Relaxed surfaces of Nb7Cu3O19 (P63/m)

Miller indices refer to the conventional cell with roughly a = 6.2 Å, c = 20.3 Å. A slab's termination, or an adsorbate's site, needn't be the most stable one. Unless it was free, the lattice is the bulk crystal's, which may come from another functional.

A (11-23) slab (24 Cu, 56 Nb and 152 O atoms), relaxed in r2SCAN+U with the first 92 atoms held:
232
Lattice="10.802 0 0 5.401 22.2831 0 0 0 27.8004" pbc="T T F"
Nb 8.988 0.623 11.595
O 10.331 4.715 11.843
Nb 12.616 11.692 11.751
O 1.541 2.551 11.917
O 7.679 4.711 11.853
O 5.872 15.84 11.879
O 8.524 15.845 11.869
O 10.638 18 11.92
Nb 5.244 11.588 11.977
Nb 9.145 11.578 11.998
O 5.828 2.429 12.181
O 12.602 22.176 12.211
O 7.208 11.37 12.335
O 12.77 13.497 12.341
O 10.802 0.378 12.435
Nb 5.401 7.869 12.465
Cu 10.802 7.869 12.465
O 10.802 15.36 12.494
Cu 8.102 19.01 12.465
Cu 13.503 19.01 12.465
O 8.834 2.241 12.588
O 3.594 4.368 12.594
O 4.974 13.308 12.749
O 14.403 15.844 12.718
Nb 1.657 4.16 12.931
Nb 5.558 4.15 12.952
O 9.261 13.186 13.012
O 5.565 20.02 13.009
O 3.123 11.027 13.076
O 11.273 11.022 13.086
O 7.679 22.176 13.06
O 10.331 22.18 13.05
Nb 8.988 4.046 13.178
Nb 12.616 15.115 13.334
O 5.565 6.145 13.463
O 12.132 19.797 13.492
O 6.894 8.626 13.556
O 9.002 10.38 13.626
Nb 5.244 15.01 13.56
Nb 9.145 15 13.582
O 9.309 19.678 13.75
O 4.071 8.507 13.814
O 14.396 21.833 13.801
O 10.802 3.564 13.909
O 12.132 5.922 13.946
Cu 2.701 7.214 13.88
Cu 8.102 7.214 13.88
O 5.401 10.865 13.85
Cu 5.401 18.356 13.88
Nb 10.802 18.356 13.88
O 7.208 14.879 13.958
O 12.295 17.034 14.01
O 7.201 4.048 14.133
O 9.309 5.803 14.203
Nb 5.558 21.701 14.199
Nb 12.459 21.711 14.178
O 10.638 8.283 14.297
O 9.473 16.915 14.267
Nb 8.988 21.597 14.425
Nb 7.215 10.383 14.581
O 6.942 1.242 14.748
O 2.278 3.402 14.683
O 4.93 3.406 14.673
O 11.273 14.531 14.709
O 13.925 14.536 14.699
Nb 3.744 10.269 14.829
Nb 10.645 10.278 14.807
O 5.237 16.691 14.75
O 0.427 1.12 15.011
O 7.201 20.867 15.041
O 12.609 10.061 15.165
O 7.369 12.188 15.171
Cu 5.401 6.56 15.295
Nb 10.802 6.56 15.295
O 5.401 14.051 15.324
Cu 8.102 17.701 15.295
Cu 13.503 17.701 15.295
O 10.802 21.352 15.265
O 3.433 0.932 15.419
O 8.995 3.059 15.424
O 9.002 14.535 15.548
O 10.375 11.999 15.579
Nb 10.959 2.841 15.782
Nb 7.058 2.851 15.761
O 3.86 11.877 15.842
O 10.966 18.711 15.84
O 5.872 9.713 15.916
O 8.524 9.718 15.906
O 13.08 20.867 15.89
O 15.732 20.871 15.881
Nb 3.587 2.736 16.008
Nb 7.215 13.806 16.164
O 3.882 3.409 6.327
O 6.724 2.002 6.903
O 1.363 2.468 7.178
O 4.068 0.782 7.393
Nb 3.277 2.509 7.628
O 12.268 21.413 7.798
O 5.729 13.11 7.903
O 8.977 13.221 7.9
O 9.347 1.995 7.966
Cu 2.436 9.792 7.978
O 11.669 8.708 8.061
O 3.753 11.108 8.246
O 9.49 20.363 8.292
Nb 10.586 21.826 8.353
Nb 7.386 2.179 8.464
O 12.33 13.021 8.632
Nb 11.01 2.362 8.658
O 10.42 10.992 8.69
Nb 7.415 13.229 8.939
O 7.326 3.981 9.005
O 3.482 3.815 9.131
O 11.018 4.214 9.083
O 5.509 6.124 9.105
O 2.799 6.639 9.081
Nb 4.248 12.761 9.053
Nb 10.617 12.888 9.068
Cu 13.456 21.098 9.216
O 1.85 1.335 9.323
O 5.712 1.382 9.397
O 7.301 14.941 9.445
Cu 8.061 20.582 9.4
Nb 11.025 9.431 9.579
Cu 4.473 9.866 9.601
O 5.38 16.855 9.586
O 8.957 6.032 9.82
O 3.908 14.559 9.777
O 10.447 14.799 9.778
O 8.843 17.124 9.816
O 8.068 1.022 10.078
Nb 3.587 5.416 10.116
Nb 6.916 5.543 10.069
O 5.875 12.347 10.174
O 10.534 1.365 10.347
Nb 10.698 5.656 10.28
Cu 2.711 8.244 10.261
O 8.505 12.466 10.321
O 10.839 21.336 10.334
Nb 6.991 16.609 10.502
O 6.647 21.027 10.517
O 11.06 7.58 10.592
O 12.508 10.009 10.63
O 12.785 16.417 10.65
O 14.704 20.93 10.666
O 3.555 11.998 10.783
Nb 14.583 16.243 10.757
Nb 10.198 16.303 10.805
O 10.895 12.254 10.94
O 9.498 9.867 10.955
Cu 10.658 19.64 11.016
O 3.57 0.94 11.082
O 5.384 4.792 11.059
Nb 1.596 0.825 11.185
O 1.819 5.264 11.155
O 6.832 7.315 11.195
Cu 8.254 8.512 11.189
O 6.862 18.426 11.174
Nb 5.311 19.806 11.178
Nb 5.38 0.764 11.329
O 14.831 18.263 11.259
O 4.043 7.119 11.407
O 5.143 9.696 11.411
O 10.954 4.759 16.338
O 12.292 7.183 16.424
Nb 3.725 13.664 16.409
Nb 10.726 13.668 16.427
O 6.756 18.349 16.429
O 12.599 13.463 16.462
O 9.466 7.133 16.613
O 3.629 9.098 16.641
O 10.789 9.612 16.673
Cu 10.813 17.138 16.734
O 14.679 18.33 16.655
O 5.363 2.157 16.764
Cu 2.748 5.82 16.759
Cu 8.061 5.947 16.805
O 6.898 15.631 16.835
O 6.8 4.559 16.863
Nb 7.047 20.201 16.903
O 1.851 2.573 17.032
Nb 5.26 16.963 17.011
Nb 11.356 20.432 16.965
O 3.85 15.576 17.078
O 8.879 20.167 17.069
O 3.813 4.354 17.239
O 5.193 6.84 17.203
Cu 12.714 15.717 17.325
O 10.338 1.941 17.422
Cu 8.749 15.964 17.4
Nb 14.62 20.34 17.38
O 7.638 1.971 17.5
Nb 5.43 8.925 17.545
O 5.706 13.078 17.503
O 8.645 13.177 17.547
O 10.709 15.503 17.471
Nb 9.234 8.977 17.66
O 7.262 8.445 17.849
Nb 12.543 8.619 17.803
O 6.918 21.979 17.754
Cu 9.906 4.595 17.962
O 12.71 19.739 18.008
O 11.002 21.961 18.039
Nb 5.469 5.1 18.133
O 5.47 19.835 18.151
O 12.75 10.525 18.302
O 11.119 13.059 18.345
O 14.467 21.962 18.276
O 3.303 13.176 18.362
Nb 1.544 1.33 18.542
Nb 6.039 1.544 18.58
O 10.775 8.28 18.647
O 5.324 10.394 18.73
O 8.893 10.461 18.79
O 5.544 16.84 18.772
O 2.836 7.841 18.905
Nb 9.184 1.621 18.973
O 5.517 3.251 19.081
O 3.195 1.449 19.154
Nb 4.905 12.324 19.157
Nb 9.439 12.274 19.192
O 9.102 3.513 19.328
Nb 12.592 11.976 19.351
Cu 7.769 4.774 19.595
O 6.178 5.789 19.634
Cu 5.739 15.197 19.64
O 7.433 1.256 19.835
O 10.874 1.333 19.845
O 11.074 11.652 20.334
O 5.755 13.425 20.259
O 3.371 11.821 20.363
O 8.59 13.076 20.431

A (0001) slab (12 Cu, 28 Nb and 76 O atoms), relaxed in r2SCAN+U with the first 66 atoms held:
116
Lattice="6.2365 0 0 0 10.802 0 0 0 35.0043" pbc="T T F"
Nb 0 0 12.446
Cu 3.118 0 12.446
Cu 1.559 2.701 12.446
Cu 4.677 2.701 12.446
Cu 0 5.401 12.446
Nb 3.118 5.401 12.446
Cu 1.559 8.102 12.446
Cu 4.677 8.102 12.446
O 1.63 0.164 13.591
O 5.28 1.33 13.591
O 2.445 3.908 13.591
O 4.748 5.565 13.591
O 2.162 6.731 13.591
O 5.563 9.309 13.591
O 3.118 1.8 15.213
O 0 7.201 15.213
Nb 2.004 0.157 15.617
Nb 5.098 1.657 15.617
O 0.771 2.278 15.569
Nb 2.253 3.587 15.617
O 4.706 3.594 15.569
O 0.76 4.93 15.569
Nb 5.122 5.558 15.617
Nb 1.98 7.058 15.617
O 3.889 7.679 15.569
O 1.587 8.995 15.569
Nb 5.371 8.988 15.617
O 3.878 10.331 15.569
O 0 0 15.747
O 3.118 5.401 15.747
O 2.026 0.427 17.502
O 4.854 1.541 17.502
O 2.475 3.433 17.502
O 5.144 5.828 17.502
O 1.736 6.942 17.502
O 5.593 8.834 17.502
O 0 0 19.257
O 3.118 5.401 19.257
Nb 2.004 0.157 19.388
Nb 5.098 1.657 19.388
O 0.771 2.278 19.435
Nb 2.253 3.587 19.388
O 4.706 3.594 19.435
O 0.76 4.93 19.435
Nb 5.122 5.558 19.388
Nb 1.98 7.058 19.388
O 3.889 7.679 19.435
O 1.587 8.995 19.435
Nb 5.371 8.988 19.388
O 3.878 10.331 19.435
O 3.118 1.8 19.791
O 0 7.201 19.791
O 1.63 0.164 21.413
O 5.28 1.33 21.413
O 2.445 3.908 21.413
O 4.748 5.565 21.413
O 2.162 6.731 21.413
O 5.563 9.309 21.413
Nb 0 0 22.558
Cu 3.118 0 22.558
Cu 1.559 2.701 22.558
Cu 4.677 2.701 22.558
Cu 0 5.401 22.558
Nb 3.118 5.401 22.558
Cu 1.559 8.102 22.558
Cu 4.677 8.102 22.558
O 0.754 1.85 7.181
O 1.427 9.108 7.245
O 0.862 5.204 7.288
O 3.418 5.396 8.47
Nb 0.714 1.696 8.859
Nb 1.301 5.13 8.918
O 5.692 8.023 8.94
Nb 1.208 8.996 8.914
O 5.988 10.605 8.905
O 4.627 1.884 9.011
O 2.425 3.314 9.129
O 2.252 0.417 9.173
O 3.417 9.029 9.184
O 1.941 7.1 9.271
Nb 4.129 0.021 9.418
O 0.054 3.509 9.357
Nb 4.329 3.87 9.383
Nb 4.122 7.08 9.354
O 5.477 5.627 9.57
O 3.89 6.924 11.242
O 4.487 10.724 11.24
O 0.596 1.467 11.349
O 4.102 4.018 11.25
O 0.858 9.449 11.312
O 1.59 5.241 11.351
O 3.976 4.048 23.692
O 3.714 6.868 23.655
O 4.708 10.642 23.654
O 0.772 1.523 23.762
O 1.369 5.323 23.764
O 0.984 9.419 23.754
O 2.359 0.226 25.434
Nb 1.011 5.422 25.587
O 3.172 8.91 25.648
Nb 1.211 9.271 25.621
Nb 1.004 1.679 25.65
O 5.06 1.699 25.734
O 0.299 3.628 25.82
O 5.37 5.818 25.831
O 5.543 8.715 25.875
O 1.509 7.285 25.993
O 2.573 2.622 26.064
Nb 4.326 3.595 26.09
O 2.87 5.204 26.1
Nb 3.833 7.097 26.145
Nb 4.419 10.531 26.086
O 0.3 10.797 26.534
O 3.98 10.605 27.716
O 4.545 3.707 27.759
O 3.872 7.251 27.824

A (10-10) slab (12 Cu, 28 Nb and 76 O atoms), relaxed in r2SCAN+U with the first 44 atoms held:
116
Lattice="6.2365 0 0 0 20.2243 0 0 0 25.582" pbc="T T F"
O 5.144 5.056 11.035
O 5.477 13.235 10.99
O 5.477 17.101 10.99
O 4.748 1.145 11.298
Nb 5.122 3.17 11.304
Nb 5.122 6.942 11.304
O 4.748 8.967 11.298
Cu 0 0 11.461
Nb 3.118 0 11.461
O 3.118 3.301 11.461
O 3.118 6.811 11.461
Cu 0 10.112 11.461
Nb 3.118 10.112 11.461
O 3.118 13.413 11.461
O 3.118 16.923 11.461
O 1.489 11.257 11.625
Nb 1.115 13.283 11.619
Nb 1.115 17.054 11.619
O 1.489 19.079 11.625
O 0.76 3.123 11.933
O 0.76 6.989 11.933
O 1.093 15.168 11.888
O 4.075 11.257 12.791
O 4.075 19.079 12.791
O 2.445 1.145 12.955
O 2.445 8.967 12.955
O 4.501 15.168 13.002
Nb 4.256 13.283 13.118
Nb 4.256 17.054 13.118
O 4.706 3.123 13.268
Nb 2.253 3.17 13.275
Nb 2.253 6.942 13.275
O 4.706 6.989 13.268
O 0 12.879 13.262
O 0 17.457 13.262
O 2.475 5.056 13.429
O 2.347 13.235 13.74
O 2.347 17.101 13.74
Cu 1.559 0 14.162
Cu 4.677 0 14.162
Cu 1.559 10.112 14.162
Cu 4.677 10.112 14.162
O 0.771 3.123 14.584
O 0.771 6.989 14.584
O 1.469 12.667 6.66
O 0.88 15.465 7.189
O 5.098 1.628 7.255
O 5.358 5.106 7.312
O 0.974 19.07 7.37
O 5.417 8.781 7.562
O 1.355 6.912 7.747
O 1.323 3.183 7.813
Nb 0.749 13.689 7.824
O 3.073 17.261 7.791
Nb 5.621 3.213 7.906
Nb 5.742 6.935 7.876
Nb 1.128 17.327 7.878
O 5.209 13.026 8.236
Cu 4.574 0.197 8.467
O 5.5 17.28 8.48
Cu 1.486 0.081 8.649
Cu 4.544 10.059 8.63
Cu 0.681 9.429 8.873
O 3.87 3.289 9.037
O 3.893 6.889 9.019
O 3.897 15.138 9.436
O 1.767 13.348 9.458
Nb 3.953 17.186 9.505
Nb 2.088 3.158 9.641
O 6.218 2.785 9.704
Nb 2.159 6.89 9.713
O 0.038 7.165 9.695
Nb 3.957 13.33 9.665
O 1.582 17.119 9.713
O 1.764 5.051 9.877
O 3.729 11.218 9.9
O 3.813 19.196 9.859
O 2.178 1.176 10.058
O 2.133 8.928 10.093
O 4.727 13.381 15.027
O 0.597 15.241 15.059
O 4.668 16.955 15.069
Nb 0.843 17.074 15.098
O 3.104 2.848 15.169
Nb 5.086 3.056 15.213
Nb 5.151 6.851 15.238
O 3.151 7.08 15.233
Nb 0.952 13.292 15.223
O 0.677 19.126 15.286
O 4.938 4.959 15.37
O 0.659 11.38 15.414
O 5.182 0.984 15.642
O 5.01 8.934 15.569
O 1.557 9.111 16.29
O 2.475 13.381 16.323
O 2.356 17.076 16.34
Nb 1.671 3.252 16.574
Cu 3.043 10.198 16.638
Nb 1.796 7.028 16.753
Nb 6.125 10.02 16.782
Nb 5.789 19.654 16.823
O 6.036 3.073 16.903
O 2.018 5.03 16.879
O 6.069 6.994 16.93
Nb 4.376 13.324 16.854
Nb 4.129 16.98 16.892
O 6.065 17.567 16.949
O 4.424 11.417 17.047
O 6.229 13.448 17.015
O 4.049 18.933 17.527
O 4.193 15.251 17.577
Cu 2.89 0.261 17.697
O 2.479 2.126 17.696
O 0.667 20.217 18.018
O 2.641 7.453 18.17
O 6.192 9.841 18.471

A (10-16) slab (24 Cu, 56 Nb and 152 O atoms), relaxed in r2SCAN+U with the first 83 atoms held:
232
Lattice="6.2365 0 0 0 38.1992 0 0 0 26.2369" pbc="T T F"
O 0.643 0.536 11.097
O 3.878 23.172 11.169
O 3.118 34.327 11.15
O 1.736 19.274 11.323
Nb 1.138 34.662 11.416
Nb 2.253 15.429 11.5
O 4.706 15.41 11.456
O 1.63 11.453 11.594
O 5.466 34.11 11.705
Nb 4.256 3.042 11.756
O 3.791 6.786 11.807
Nb 5.371 22.008 11.84
O 1.489 30.275 11.767
O 5.144 18.329 11.913
O 1.587 22.039 11.876
O 5.28 25.747 11.893
O 2.347 2.54 12.126
Cu 1.559 8.417 12.139
Cu 4.677 8.417 12.139
O 3.118 13.7 12.103
Cu 1.559 27.516 12.139
Cu 4.677 27.516 12.139
O 0 3.134 12.175
O 0.771 14.294 12.153
O 4.075 29.286 12.385
O 1.531 32.993 12.402
Nb 3.984 33.025 12.439
O 4.211 36.704 12.365
O 5.563 10.047 12.471
Nb 5.098 13.792 12.522
O 1.63 24.758 12.511
O 3.889 20.923 12.573
O 1.489 5.381 12.684
Nb 0.866 1.404 12.778
O 4.649 1.423 12.822
Nb 1.98 20.37 12.862
O 1.383 35.759 12.955
O 0 20.706 13.128
O 5.477 31.861 13.109
O 2.475 16.297 13.181
O 4.075 4.391 13.301
Nb 2.004 12.52 13.316
O 5.563 23.352 13.388
O 2.358 0.29 13.529
O 0 12.455 13.51
Nb 1.115 31.352 13.482
O 3.118 31.555 13.51
Cu 0 6.126 13.569
Nb 3.118 6.126 13.569
O 3.878 11.961 13.608
O 3.118 18.896 13.628
Nb 0 25.225 13.569
Cu 3.118 25.225 13.569
O 0 37.995 13.628
Nb 5.122 19.098 13.655
O 0.673 27.098 13.75
O 2.162 7.86 13.837
Nb 4.233 37.931 13.822
O 0.76 18.59 14.029
O 0 29.745 14.01
O 3.761 34.154 13.957
O 4.854 14.692 14.183
O 1.587 10.828 14.315
Nb 4.256 30.08 14.276
Nb 5.371 10.847 14.359
O 4.748 6.871 14.454
O 4.607 25.693 14.627
O 2.347 29.528 14.565
Nb 1.138 36.659 14.616
O 0.673 2.204 14.666
Nb 2.253 17.426 14.699
O 4.706 17.457 14.736
O 2.026 13.747 14.773
O 2.162 21.165 14.753
Cu 1.559 3.835 14.999
Cu 4.677 3.835 14.999
O 0 9.118 14.963
O 3.889 9.712 15.012
Cu 1.559 22.934 14.999
Cu 4.677 22.934 14.999
O 5.466 36.157 14.985
O 3.118 36.751 15.034
O 1.093 32.122 15.225
O 0.82 2.982 6.448
O 6.09 33.203 7.067
O 4.057 10.213 7.216
O 2.172 24.951 7.224
O 3.395 1.969 7.311
O 3.991 13.632 7.291
O 2.34 16.149 7.331
O 0.386 20.798 7.328
O 3.887 20.824 7.382
O 0.163 8.513 7.659
O 0.686 27.324 7.692
O 3.646 27.364 7.685
Nb 1.487 2.192 7.798
Cu 5.149 12.272 7.857
Cu 0.581 15.906 7.853
Nb 2.115 21.444 7.887
O 0.597 36.304 7.933
Cu 5.7 31.535 7.955
O 6.207 0.861 8.159
O 3.953 5.023 8.22
O 5.136 24.589 8.25
Nb 4.567 8.934 8.261
Nb 3.482 15.057 8.255
Nb 5.291 27.969 8.333
Nb 6.178 34.557 8.268
Nb 2.165 26.19 8.387
Nb 5.245 20.05 8.505
Nb 4.297 0.986 8.643
O 3.044 7.717 8.593
O 5.141 15.971 8.682
O 2.355 0.345 8.814
O 5.347 29.85 8.791
O 0.287 11.38 8.866
O 4.417 34.655 8.912
O 0.212 18.424 9
O 2.123 22.826 8.988
O 2.492 30.368 9.006
Nb 1.054 7.675 9.124
Cu 1.325 12.914 9.096
O 2.116 20.141 9.102
Cu 1.726 32.023 9.152
O 4.022 18.599 9.258
O 1.228 3.205 9.364
O 5.473 7.132 9.514
Cu 4.111 32.812 9.456
O 1.11 33.754 9.533
O 4.686 37.481 9.476
Nb 0.84 37.575 9.522
Nb 3.911 5.872 9.701
O 2.368 14.345 9.658
Nb 1.993 18.336 9.823
O 0.949 25.355 9.831
O 1.665 5.989 9.858
O 4.61 9.816 9.947
O 5.239 27.109 9.872
O 4.437 2.129 10.023
O 5.373 20.949 10.026
Nb 5.183 24.845 9.963
O 3.224 25.261 9.959
O 3.118 16.729 10.207
O 2.301 36.435 10.289
O 1.123 9.004 10.405
Cu 0.082 30.267 10.4
O 6.196 35.964 10.414
Nb 5.149 17.127 10.462
O 2.396 27.973 10.466
O 5.523 4.788 10.605
O 0.042 23.317 10.624
Nb 6.213 10.966 10.711
O 0.813 16.688 10.713
Nb 2.934 29.731 10.697
Nb 4.186 35.905 10.702
O 3.128 4.358 10.787
Nb 2.017 23.864 10.842
Cu 3.137 10.539 10.906
O 3.899 31.66 10.937
Nb 1.099 4.281 10.976
O 5.196 12.438 10.993
O 1.071 24.722 15.126
O 4.703 20.136 15.256
Nb 0.801 28.354 15.258
O 4.76 28.478 15.263
O 4.639 0.785 15.441
Nb 2.007 9.207 15.374
O 0.81 16.169 15.36
O 2.416 5.384 15.516
O 1.612 34.937 15.475
Nb 3.952 35.071 15.726
O 3.15 16.08 15.831
Nb 5.131 15.857 15.882
O 2.312 27.214 15.923
O 4.556 31.065 15.966
O 5.349 11.662 16.15
Nb 5.161 8.142 16.287
O 2.331 18.609 16.277
O 0.988 37.8 16.264
Cu 3.208 1.575 16.363
Cu 6.12 20.591 16.394
O 6.19 26.884 16.436
O 5.4 33.789 16.398
O 0.899 7.543 16.501
Nb 4.175 27.06 16.526
Nb 0.177 1.35 16.624
O 5.191 6.112 16.619
O 3.217 7.742 16.605
Nb 1.966 14.756 16.637
O 3.912 22.444 16.639
Nb 2.948 20.496 16.659
O 5.26 3.346 16.772
O 0.012 14.217 16.772
O 3.102 33.367 16.823
Nb 1.085 33.65 16.769
O 1.99 12.667 16.87
O 0.9 29.401 16.942
O 1.88 9.977 17.138
O 3.918 14.219 17.138
O 1.68 2.214 17.22
Nb 2.15 6.228 17.165
O 3.381 25.272 17.316
Nb 1.328 25.705 17.272
O 5.443 16.863 17.399
O 1.385 21.032 17.393
Nb 4.5 32.157 17.358
O 3.762 35.944 17.386
Nb 5.143 12.834 17.568
Cu 1.169 17.614 17.616
O 5.228 9.088 17.724
Cu 1.905 36.656 17.674
Nb 5.234 4.867 17.839
Cu 4.954 18.55 17.835
O 0.086 24.308 17.765
Cu 4.446 37.592 17.824
Nb 4.491 23.749 17.894
O 4.057 28.065 17.912
O 0.174 32.037 18.019
O 5.473 0.906 18.122
O 1.756 15.728 18.106
O 4.033 20.098 18.074
O 1.094 34.817 18.104
Nb 1.971 11.546 18.186
O 0.758 5.432 18.329
Nb 1.417 30.495 18.347
O 3.488 5.437 18.412
O 3.245 31.283 18.452
O 3.711 12.002 18.74
O 1.383 26.583 18.725
O 0.304 12.24 18.84
O 4.053 23.242 19.453
O 0.954 29.812 19.819
